Relaxed structures from a DFT study of the etch step (*GeF)(*Si)2SiF + HF(g) → (*Si)2SiF2 + *GeHF (HF breaking the Si-Ge dimer bond) on Si0.5Ge0.5(100)-(2×1), with one F on each dimer atom

They can include metastable forms, forms that only their symmetry keeps from distorting, and reference structures, such as a clean host or a free molecule. Many lattices were held, and may come from another functional. Learned potentials proposed many of the starting structures, and made any amorphous part.

A slab (9 F, 28 Ge, 17 H and 28 Si atoms), relaxed in r2SCAN+rVV10 with the first 32 atoms held:
82
Lattice="11.0667 0 0 0 11.0667 0 0 0 25" pbc="T T F"
H 3.598 0.842 6.015
H 9.121 0.841 6.005
H 4.704 1.916 6.021
H 10.257 1.954 6.036
H 0.807 3.582 6.037
H 6.372 3.599 6.016
H 1.93 4.685 6.029
H 7.483 4.721 6.046
H 9.133 6.326 6.044
H 3.584 6.371 6
H 4.724 7.489 6.036
H 10.237 7.505 6.044
H 0.831 9.102 6.049
H 6.342 9.119 6.042
H 1.928 10.234 6.016
H 7.467 10.225 6.018
Ge 2.767 0 6.959
Ge 8.3 0 6.959
Si 0 2.767 6.959
Ge 5.533 2.767 6.959
Ge 2.767 5.533 6.959
Si 8.3 5.533 6.959
Si 0 8.3 6.959
Si 5.533 8.3 6.959
Si 1.383 1.383 8.343
Ge 6.917 1.383 8.343
Si 4.15 4.15 8.343
Ge 9.683 4.15 8.343
Si 1.383 6.917 8.343
Si 6.917 6.917 8.343
Ge 4.15 9.683 8.343
Ge 9.683 9.683 8.343
Si 2.724 2.808 9.671
Si 0.049 5.52 9.705
Ge 5.537 5.528 9.731
Ge 2.748 8.282 9.746
Si 8.259 8.3 9.687
Si 5.547 11.052 9.72
Ge 0.003 0.04 9.77
Ge 8.328 2.743 9.791
Ge 4.115 1.39 11.001
Ge 9.66 6.902 11.005
Si 1.367 4.13 11.118
Si 6.934 4.159 11.085
Si 1.396 9.696 11.086
Si 9.713 1.399 11.226
Ge 4.159 6.921 11.216
Ge 6.91 9.668 11.161
Ge 5.532 2.775 12.411
Si 8.279 5.538 12.389
Ge 11.043 8.324 12.415
Si 2.772 11.054 12.388
Si 0.034 2.774 12.552
Ge 2.724 5.491 12.601
Si 5.547 8.302 12.624
Ge 8.341 11.057 12.633
Si 1.425 1.31 13.81
Si 4.136 9.768 13.845
Ge 9.671 4.232 13.867
Si 6.97 6.854 13.851
Ge 6.845 1.404 13.967
Ge 4.207 4.118 13.978
Ge 1.294 6.944 13.96
Si 9.758 9.639 13.958
Ge 2.248 8.911 15.036
Si 5.007 0.443 15.144
Ge 3.256 2.175 15.111
Ge 7.771 3.34 15.127
Si 6.05 5.111 15.134
Ge 8.801 7.768 15.125
Si 0.49 10.638 15.085
Si 10.541 6.022 15.196
F 0.198 0.048 16.578
F 5.347 0.008 16.64
F 5.696 5.543 16.629
F 2.752 2.546 16.745
F 10.9 5.485 16.65
F 8.204 8.204 16.706
F 8.224 2.963 16.773
F 2.613 8.536 16.752
F 0.111 8.252 17.073
H 1.025 8.283 17.304

A slab (9 F, 28 Ge, 17 H and 28 Si atoms), relaxed in r2SCAN+rVV10 with the first 32 atoms held:
82
Lattice="11.0667 0 0 0 11.0667 0 0 0 25" pbc="T T F"
H 3.598 0.842 6.015
H 9.121 0.841 6.006
H 4.704 1.916 6.021
H 10.257 1.954 6.036
H 0.807 3.582 6.037
H 6.372 3.599 6.017
H 1.93 4.685 6.029
H 7.483 4.721 6.046
H 9.133 6.326 6.044
H 3.584 6.371 6
H 4.724 7.488 6.036
H 10.237 7.505 6.044
H 0.831 9.102 6.049
H 6.342 9.119 6.042
H 1.928 10.234 6.017
H 7.467 10.225 6.018
Ge 2.767 0 6.959
Ge 8.3 0 6.959
Si 0 2.767 6.959
Ge 5.533 2.767 6.959
Ge 2.767 5.533 6.959
Si 8.3 5.533 6.959
Si 0 8.3 6.959
Si 5.533 8.3 6.959
Si 1.383 1.383 8.343
Ge 6.917 1.383 8.343
Si 4.15 4.15 8.343
Ge 9.683 4.15 8.343
Si 1.383 6.917 8.343
Si 6.917 6.917 8.343
Ge 4.15 9.683 8.343
Ge 9.683 9.683 8.343
Si 2.732 2.794 9.676
Si 0.048 5.527 9.703
Ge 5.536 5.53 9.738
Ge 2.753 8.277 9.746
Si 8.274 8.29 9.689
Si 5.534 11.055 9.718
Ge 11.061 0.047 9.766
Ge 8.32 2.751 9.791
Ge 4.106 1.373 11.036
Ge 9.683 6.911 11.034
Si 1.376 4.138 11.095
Si 6.933 4.162 11.098
Si 1.394 9.701 11.066
Ge 6.9 9.658 11.128
Si 9.705 1.408 11.22
Ge 4.156 6.92 11.229
Ge 5.529 2.771 12.428
Si 8.287 5.544 12.403
Ge 0.014 8.355 12.438
Si 2.73 11.029 12.417
Si 0.038 2.8 12.523
Ge 2.718 5.476 12.604
Si 5.554 8.314 12.616
Ge 8.302 11.057 12.589
Si 1.417 1.356 13.791
Si 4.124 9.764 13.844
Ge 9.669 4.214 13.878
Si 6.953 6.845 13.856
Si 9.707 9.643 13.904
Ge 6.847 1.395 13.976
Ge 4.213 4.121 13.995
Ge 1.296 6.943 13.961
Si 0.011 0.029 15.111
Si 5.003 0.436 15.144
Ge 3.257 2.179 15.117
Ge 7.764 3.334 15.134
Ge 8.787 7.77 15.096
Si 6.054 5.105 15.159
Si 10.532 6.028 15.174
Ge 2.917 8.233 15.236
F 4.193 6.973 15.333
F 10.167 0.983 16.002
F 0.938 10.247 16.107
F 5.328 11.049 16.641
F 5.842 5.417 16.706
F 10.89 5.641 16.68
F 8.304 8.224 16.718
H 2.681 8.537 16.709
F 2.718 2.516 16.75
F 8.191 2.999 16.796
